Relaxed crystal structures

Eu2RuH6 (Fm-3m), relaxed in r2SCAN+rVV10:
{"group": "Fm-3m", "cell": {"a": 7.423}, "sites": [["Eu", "8c", 0.25, 0.25, 0.25], ["Ru", "4a", 0, 0, 0], ["H", "24e", 0.2319, 0, 0]]}

K2RuH6 (Fm-3m), relaxed in r2SCAN+rVV10:
{"group": "Fm-3m", "cell": {"a": 8.196}, "sites": [["K", "8c", 0.25, 0.25, 0.25], ["Ru", "4a", 0, 0, 0], ["H", "24e", 0.2097, 0, 0]]}

RuSn2H6 (Fm-3m), relaxed in r2SCAN+rVV10:
{"group": "Fm-3m", "cell": {"a": 7.278}, "sites": [["Sn", "8c", 0.25, 0.25, 0.25], ["Ru", "4a", 0, 0, 0], ["H", "24e", 0.2372, 0, 0]]}

Ba6RuSn2 (Fm-3m), relaxed in r2SCAN+rVV10:
{"group": "Fm-3m", "cell": {"a": 11.201}, "sites": [["Sn", "8c", 0.25, 0.25, 0.25], ["Ru", "4a", 0, 0, 0], ["Ba", "24e", 0.2514, 0, 0]]}

Ba6RuSb2 (Fm-3m), relaxed in r2SCAN+rVV10:
{"group": "Fm-3m", "cell": {"a": 11.151}, "sites": [["Sb", "8c", 0.25, 0.25, 0.25], ["Ru", "4a", 0, 0, 0], ["Ba", "24e", 0.2524, 0, 0]]}

Ba6RuTe2 (Fm-3m), relaxed in r2SCAN+rVV10:
{"group": "Fm-3m", "cell": {"a": 11.174}, "sites": [["Te", "8c", 0.25, 0.25, 0.25], ["Ru", "4a", 0, 0, 0], ["Ba", "24e", 0.2526, 0, 0]]}

Ba6RuPo2 (Fm-3m), relaxed in r2SCAN+rVV10:
{"group": "Fm-3m", "cell": {"a": 11.339}, "sites": [["Po", "8c", 0.25, 0.25, 0.25], ["Ru", "4a", 0, 0, 0], ["Ba", "24e", 0.251, 0, 0]]}
